Relaxed structures: Pna21 ZnCl2(110) on Pna21 ZnSiN2(100)

1 cell of ZnCl2(110) on 2 of ZnSiN2(100), with [001] along [010]; the film is strained by +3.1% and +1.8% in the plane and −1.0% along its normal. The learned potential PET-MAD placed the film on the substrate, for up to three pairs of terminations. DFT then relaxed up to 6 Å on each side of the interface, with the rest of the substrate held and the rest of the film rigid, and the same atoms of each slab alone.

The interface (32 Cl, 56 N, 28 Si and 44 Zn atoms), relaxed in r2SCAN+rVV10:
160
Lattice="0 6.2443 0 -10.0373 0 0 0 0 50.4" pbc="T T F"
N -9.549 5.348 6.711
N -4.53 5.348 6.711
Zn -7.686 5.465 6.946
Zn -2.667 5.465 6.946
N -9.266 2.506 7.02
N -4.248 2.506 7.02
Si -7.652 2.41 7.27
Si -2.633 2.41 7.27
Zn -5.02 0.754 7.539
Zn -0.002 0.754 7.539
N -6.741 3.793 7.488
N -1.723 3.793 7.488
Si -10 3.984 7.563
Si -4.982 3.984 7.563
N -7.02 0.945 7.83
N -2.002 0.945 7.83
N -9.576 4.049 9.314
N -4.557 4.049 9.314
Si -7.542 0.767 9.531
Si -2.523 0.767 9.531
Zn -7.548 3.928 9.514
Zn -2.53 3.928 9.514
N -9.261 0.621 9.596
N -4.242 0.621 9.596
Si -10.021 5.458 10.241
Si -5.003 5.458 10.241
N -6.748 5.623 10.168
N -1.73 5.623 10.168
Zn -10.026 2.342 10.293
Zn -5.007 2.342 10.293
N -7.044 2.179 10.429
N -2.026 2.179 10.429
N -9.561 5.296 11.923
N -4.543 5.296 11.923
Si -7.531 2.341 12.107
Si -2.513 2.341 12.107
Zn -7.528 5.467 12.05
Zn -2.509 5.467 12.05
N -9.267 2.505 12.196
N -4.248 2.505 12.196
N -6.757 3.739 12.778
N -1.739 3.739 12.778
Zn -5.018 0.777 12.923
Zn 0 0.777 12.923
Si -5.022 3.903 12.867
Si -0.003 3.903 12.867
N -7.052 0.948 13.05
N -2.033 0.948 13.05
N -9.561 4.071 14.538
N -4.543 4.071 14.538
Si -7.531 0.781 14.721
Si -2.513 0.781 14.721
Zn -7.528 3.899 14.665
Zn -2.509 3.899 14.665
N -9.267 0.617 14.81
N -4.248 0.617 14.81
N -6.757 5.627 15.392
N -1.739 5.627 15.392
Zn -5.018 2.345 15.538
Zn 0 2.345 15.538
Si -5.022 5.463 15.481
Si -0.003 5.463 15.481
N -7.052 2.174 15.665
N -2.033 2.174 15.665
N -9.561 5.296 17.152
N -4.543 5.296 17.152
Si -7.531 2.341 17.336
Si -2.513 2.341 17.336
Zn -7.528 5.467 17.279
Zn -2.509 5.467 17.279
N -9.267 2.505 17.424
N -4.248 2.505 17.424
N -6.757 3.739 18.007
N -1.739 3.739 18.007
Si -5.022 3.903 18.095
Si -0.003 3.903 18.095
Zn -5.018 0.777 18.152
Zn 0 0.777 18.152
N -7.052 0.948 18.279
N -2.033 0.948 18.279
N -9.562 4.07 19.764
N -4.532 4.063 19.779
Zn -7.525 3.908 19.909
Zn -2.494 3.894 19.919
N -9.267 0.624 20.032
N -4.243 0.621 20.036
Si -7.523 0.787 19.96
Si -2.502 0.775 19.956
N -6.75 5.627 20.608
N -1.739 5.626 20.629
Zn -5.048 2.31 20.706
Zn -0.007 2.345 20.727
Si -5.032 5.476 20.685
Si -0.008 5.47 20.683
N -7.062 2.199 20.876
N -2.046 2.16 20.904
N -9.537 5.304 22.355
N -4.502 5.306 22.382
Si -7.509 2.28 22.621
Si -2.456 2.325 22.618
N -9.257 2.506 22.647
Zn -7.523 5.484 22.638
Zn -2.486 5.487 22.618
N -4.212 2.439 22.753
Si -5.119 3.836 22.967
N -1.721 3.759 23.144
Si -0.066 3.89 23.137
Zn -10.028 0.791 23.215
N -6.739 3.74 23.178
Zn -5.216 0.766 23.369
N -7.109 0.909 23.483
N -1.934 0.938 23.539
Cl -9.658 4.218 25.252
Zn -2.308 1.117 25.402
Cl -4.563 0.198 25.674
Cl -2.854 3.26 26.197
Cl -8.094 0.538 26.91
Cl -6.13 3.583 26.927
Zn -8.147 4.529 27.031
Zn -5.987 1.307 27.091
Cl -1.468 0.292 27.372
Zn -1.671 4.301 27.819
Cl -9.608 3.659 28.515
Cl -5.124 0.735 29.12
Cl -3.005 3.854 29.619
Cl -8.607 0.706 30.373
Zn -6.495 1.466 30.783
Cl -6.533 3.75 30.812
Cl -2.085 0.622 31.518
Zn -2.156 4.582 31.588
Zn -0.014 1.463 31.952
Cl -0.085 3.748 32.025
Cl -5.672 0.63 32.729
Zn -5.718 4.59 32.76
Cl -3.608 3.833 33.172
Cl -9.306 0.698 33.961
Cl -7.097 3.821 34.395
Cl -2.754 0.706 35.187
Zn -0.642 1.466 35.598
Cl -0.68 3.75 35.626
Cl -6.269 0.622 36.332
Zn -6.341 4.582 36.403
Zn -4.199 1.463 36.766
Cl -4.269 3.748 36.84
Cl -9.856 0.63 37.544
Zn -9.902 4.59 37.574
Cl -7.793 3.833 37.986
Cl -3.393 0.781 38.788
Cl -1.157 3.81 39.284
Cl -6.911 0.747 39.945
Zn -4.861 1.488 40.379
Cl -4.987 3.794 40.496
Cl -0.209 0.454 41.273
Zn -0.192 4.431 41.277
Zn -3.57 4.806 41.836
Zn -8.145 1.185 41.906
Cl -8.305 3.518 41.872
Cl -3.852 0.702 42.289
Cl -1.879 3.771 42.772
Cl -7.191 0.422 43.658

The strained slab of Pna21 ZnCl2(110) alone (32 Cl and 16 Zn atoms), relaxed in r2SCAN+rVV10:
48
Lattice="0 6.2443 0 -10.0373 0 0 0 0 32" pbc="T T F"
Cl -9.249 3.48 6.523
Cl -4.502 0.596 7.402
Cl -2.542 3.773 7.897
Cl -8.11 0.336 8.289
Zn -2.816 1.633 8.346
Zn -8.28 4.247 8.27
Zn -6.194 1.252 8.896
Cl -6.177 3.519 8.898
Cl -1.388 0.62 9.672
Zn -1.52 4.559 9.798
Cl -9.505 3.823 10.236
Cl -5.224 0.64 10.889
Cl -2.985 3.859 11.394
Cl -8.62 0.67 12.191
Zn -6.508 1.431 12.602
Cl -6.546 3.715 12.63
Cl -2.098 0.586 13.336
Zn -2.17 4.546 13.407
Zn -0.028 1.427 13.77
Cl -0.098 3.713 13.844
Cl -5.685 0.595 14.548
Zn -5.731 4.555 14.578
Cl -3.622 3.798 14.99
Cl -9.319 0.663 15.779
Cl -7.11 3.786 16.213
Cl -2.767 0.67 17.006
Zn -0.655 1.431 17.416
Cl -0.694 3.715 17.444
Cl -6.283 0.586 18.151
Zn -6.354 4.546 18.221
Zn -4.212 1.427 18.585
Cl -4.282 3.713 18.658
Cl -9.869 0.595 19.362
Zn -9.915 4.555 19.392
Cl -7.806 3.798 19.804
Cl -3.406 0.746 20.606
Cl -1.17 3.775 21.103
Cl -6.924 0.712 21.764
Zn -4.875 1.453 22.198
Cl -5 3.758 22.315
Cl -0.222 0.419 23.092
Zn -0.205 4.396 23.096
Zn -8.158 1.15 23.725
Cl -8.319 3.483 23.69
Zn -3.583 4.771 23.654
Cl -3.865 0.667 24.107
Cl -1.892 3.736 24.59
Cl -7.204 0.387 25.477
